Relaxed surfaces of InHfRuIr (P63mc)

Miller indices refer to the conventional cell with roughly a = 4.4 Å, c = 8.2 Å. A slab's termination, or an adsorbate's site, needn't be the most stable one. Unless it was free, the lattice is the bulk crystal's, which may come from another functional.

A (0001) slab (4 Hf, 4 In, 4 Ir and 4 Ru atoms, net moment 0.4 μB), relaxed in r2SCAN with the first 6 atoms held:
16
Lattice="4.4266 0 0 -2.2133 3.8335 0 0 0 30.7692" pbc="T T F"
Ir 0 2.556 12.978
In 0 0 13.909
Ru 2.213 1.278 14.754
Hf 0 2.556 16.016
Ir 2.213 1.278 17.236
In 0 0 18.167
Hf 0 2.556 7.837
Ir 2.213 1.278 8.699
In 0 0 9.624
Ru 0 2.556 10.447
Hf 2.213 1.278 11.772
Ru 0 2.556 19.213
Hf 2.213 1.278 20.038
Ir 0 2.556 21.82
Ru 2.213 1.278 22.458
In 0 0 23.158

A (10-13) slab (20 Hf, 20 In, 20 Ir and 20 Ru atoms, net moment 7.6 μB), relaxed in r2SCAN with the first 24 atoms held:
80
Lattice="8.8532 0 0 2.2133 14.3101 0 0 0 26.4061" pbc="T T F"
Ru 2.213 13.255 11.221
Ru 6.64 13.255 11.221
In 2.213 10.698 12.062
In 6.64 10.698 12.062
Ir 2.213 8.09 12.836
Ir 6.64 8.09 12.836
Hf 4.427 12.979 12.995
Hf 8.853 12.979 12.995
Ru 4.427 3.532 13.122
Ru 8.853 3.532 13.122
Ir 4.427 0.422 13.216
Ir 8.853 0.422 13.216
In 2.213 2.002 13.203
In 6.64 2.002 13.203
Hf 2.213 5.31 13.375
Hf 6.64 5.31 13.375
Ru 4.427 10.174 13.502
Ru 8.853 10.174 13.502
In 4.427 7.617 14.344
In 8.853 7.617 14.344
Ir 4.427 5.009 15.117
Ir 8.853 5.009 15.117
Hf 2.213 9.898 15.276
Hf 6.64 9.898 15.276
In 8.852 3.527 7.782
In 2.187 8.049 7.956
In 6.662 8.041 7.95
Ir 8.85 0.831 8.643
Ir 4.431 0.91 8.58
Ru 2.223 2.05 8.692
Ru 6.634 2.044 8.7
Hf 2.402 5.081 8.666
Hf 6.447 5.079 8.668
Ir 8.851 6.535 8.654
Ru 8.85 9.302 8.707
Ru 4.425 9.39 8.655
Ir 4.425 6.786 8.853
Hf 2.261 11.128 9.075
Hf 6.59 11.081 9.07
In 8.82 13.64 9.435
In 4.463 13.66 9.398
Ir 8.854 11.165 10.511
Ir 4.427 11.252 10.589
Ir 2.22 3.442 10.812
Ir 6.632 3.445 10.817
Ru 2.218 6.616 10.808
Ru 6.634 6.615 10.811
Hf 4.426 1.849 10.881
Hf 8.854 1.837 10.913
In 8.853 5.094 10.933
In 4.425 5.109 11.007
Hf 8.854 8.378 11.078
Hf 4.425 8.494 11.111
In 2.217 13.221 15.386
Ru 2.205 0.509 15.501
Ru 6.65 0.502 15.494
Hf 4.429 2.195 15.498
Hf 8.852 2.163 15.545
Ir 4.427 11.656 15.507
Ir 8.856 11.658 15.502
In 6.64 13.236 15.477
Ru 2.21 7.001 15.768
Ru 6.64 7.069 15.857
In 2.138 4.589 16.966
In 6.714 4.613 16.957
Hf 4.361 7.007 17.259
Hf 8.923 7.127 17.284
Ru 2.219 11.525 17.501
Ir 2.225 1.865 17.625
Ir 6.63 1.871 17.619
Ir 6.649 8.908 17.63
Ir 2.217 8.853 17.68
Ru 6.643 11.818 17.732
Hf 4.195 13.27 17.68
Hf 9.096 13.278 17.677
Ru 4.43 3.125 17.764
Ru 8.853 2.904 17.896
In 4.474 10.241 18.323
In 8.817 10.262 18.327
In 4.43 0.403 18.554

A (10-12) slab (8 Hf, 8 In, 8 Ir and 8 Ru atoms, net moment 0.6 μB), relaxed in r2SCAN with the first 13 atoms held:
32
Lattice="4.4266 0 0 0 11.4585 0 0 0 25.5514" pbc="T T F"
In 2.213 0.619 10.839
In 0 6.348 10.839
Ir 2.213 4.802 11.166
Hf 0 3.04 11.299
Ir 2.213 9.676 12.115
Ru 0 0.392 12.354
Hf 2.213 7.059 13.198
Ru 0 5.266 13.303
In 2.213 3.783 13.687
In 0 9.513 13.687
Ir 0 2.237 14.015
Hf 2.213 0.475 14.147
Ir 0 7.111 14.964
In 2.213 8.642 7.377
Ru 0 10.098 7.77
Hf 2.213 0.419 7.857
In 0 3.451 7.967
Ir 0 7.481 8.429
Hf 2.213 5.784 8.678
Ir 0 0.864 9.253
Ru 2.213 2.906 9.288
Hf 0 9.663 10.293
Ru 2.213 7.847 10.44
Ru 2.213 9.305 15.222
Hf 0 4.337 15.834
Ru 2.213 2.604 16.216
Hf 0 9.721 16.645
Ir 2.213 0.038 16.702
In 2.213 7.254 16.859
In 0 1.495 17.267
Ir 2.213 4.686 17.626
Ru 0 5.833 17.769

A (10-11) slab (6 Hf, 6 In, 6 Ir and 6 Ru atoms, net moment 0.6 μB), relaxed in r2SCAN with the first 10 atoms held:
24
Lattice="4.4266 0 0 2.2133 9.3386 0 0 0 25.1865" pbc="T T F"
Hf 4.427 4.779 10.695
In 2.213 2.333 10.996
Hf 2.213 9.186 11.278
Ru 4.427 7.511 11.925
Ru 4.427 2.579 12.508
In 2.213 6.216 12.743
Ir 2.213 0.436 12.944
Ir 4.427 4.843 13.527
Hf 2.213 3.205 14.191
In 4.427 0.76 14.491
In 4.427 3.79 7.46
Hf 2.213 1.085 8.29
In 4.427 7.257 8.774
Ru 2.213 8.76 8.751
Ru 2.213 4.089 8.968
Ir 4.427 1.971 9.48
Ir 2.213 6.429 10.071
Hf 4.427 7.578 14.729
Ru 2.213 5.851 15.463
Ru 2.213 0.825 16.071
Ir 2.213 8.195 16.285
Ir 2.213 3.434 16.747
In 4.427 5.002 16.688
Hf 4.427 1.835 17.202
